Relaxed surfaces of Y4C5 (Pbam)

Miller indices refer to the conventional cell with roughly a = 6.6 Å, b = 12.0 Å, c = 3.7 Å. A slab's termination, or an adsorbate's site, needn't be the most stable one. Unless it was free, the lattice is the bulk crystal's, which may come from another functional.

A (201) slab with O added as an adsorbate (30 C, 1 O and 24 Y atoms), relaxed in RPBE with the first 30 atoms held:
55
Lattice="9.9649 0 0 0 12.0479 0 0 0 21.7395" pbc="T T F"
C 6.509 7.973 6.543
C 1.531 8.795 6.463
C 6.514 9.277 6.463
C 1.527 10.099 6.543
Y 9.013 8.421 6.783
Y 4.031 9.651 6.783
Y 2.057 0.376 7.228
Y 7.04 5.648 7.228
C 9.477 6.103 7.345
Y 1.888 6.511 7.252
Y 6.871 11.56 7.252
C 4.495 11.968 7.345
C 2.362 2.798 7.499
C 7.344 3.226 7.499
C 7.516 1.922 7.645
C 2.534 4.102 7.645
Y 4.889 2.281 7.74
Y 9.872 3.742 7.74
C 3.377 7.859 8.781
C 8.36 10.213 8.781
C 8.714 8.934 9.132
C 3.731 9.138 9.132
Y 6.246 8.402 9.159
Y 1.264 9.669 9.159
Y 9.225 0.593 9.54
Y 4.242 5.431 9.54
C 1.698 0 9.62
C 6.681 6.024 9.62
Y 9.119 6.617 9.7
Y 4.137 11.455 9.7
Y 2.123 2.399 10.071
C 9.632 2.908 10.119
C 4.64 3.123 10.106
Y 7.119 3.642 10.077
C 0.009 4.198 10.445
C 4.998 1.853 10.482
C 6.056 10.052 11.378
C 0.786 7.919 11.502
Y 8.541 9.835 11.515
Y 3.607 8.639 11.585
C 6.17 8.795 11.73
C 0.996 9.182 11.729
C 8.792 0.101 11.876
Y 1.57 5.564 11.948
C 3.92 5.97 11.924
Y 6.417 0.463 11.982
Y 6.317 6.374 12.033
Y 1.575 11.635 12.031
O 3.539 10.796 12.065
Y 9.307 2.358 12.461
Y 4.363 3.64 12.457
C 1.881 1.983 12.706
C 6.867 4.041 12.684
C 6.816 2.736 12.771
C 1.861 3.28 12.766

A (201) slab (30 C and 24 Y atoms), relaxed in RPBE with the first 30 atoms held:
54
Lattice="9.9649 0 0 0 12.0479 0 0 0 21.7395" pbc="T T F"
C 6.509 7.973 6.543
C 1.531 8.795 6.463
C 6.514 9.277 6.463
C 1.527 10.099 6.543
Y 9.013 8.421 6.783
Y 4.031 9.651 6.783
Y 2.057 0.376 7.228
Y 7.04 5.648 7.228
C 9.477 6.103 7.345
Y 1.888 6.511 7.252
Y 6.871 11.56 7.252
C 4.495 11.968 7.345
C 2.362 2.798 7.499
C 7.344 3.226 7.499
C 7.516 1.922 7.645
C 2.534 4.102 7.645
Y 4.889 2.281 7.74
Y 9.872 3.742 7.74
C 3.377 7.859 8.781
C 8.36 10.213 8.781
C 8.714 8.934 9.132
C 3.731 9.138 9.132
Y 6.246 8.402 9.159
Y 1.264 9.669 9.159
Y 9.225 0.593 9.54
Y 4.242 5.431 9.54
C 1.698 0 9.62
C 6.681 6.024 9.62
Y 9.119 6.617 9.7
Y 4.137 11.455 9.7
Y 2.134 2.377 10.081
C 9.631 2.909 10.108
C 4.649 3.115 10.108
Y 7.115 3.646 10.08
C 4.999 1.835 10.456
C 0.018 4.188 10.456
Y 3.49 8.305 11.5
Y 8.474 9.766 11.5
C 0.867 7.945 11.597
C 5.848 10.125 11.594
C 6.018 8.821 11.743
C 1.035 9.251 11.741
C 8.867 0.08 11.895
C 3.884 5.944 11.895
Y 6.491 0.486 11.988
Y 1.509 5.537 11.988
Y 6.322 6.399 12.012
Y 1.339 11.673 12.011
Y 9.331 2.397 12.457
Y 4.348 3.627 12.457
C 1.87 1.95 12.697
C 6.853 4.073 12.696
C 6.847 2.77 12.778
C 1.866 3.254 12.779
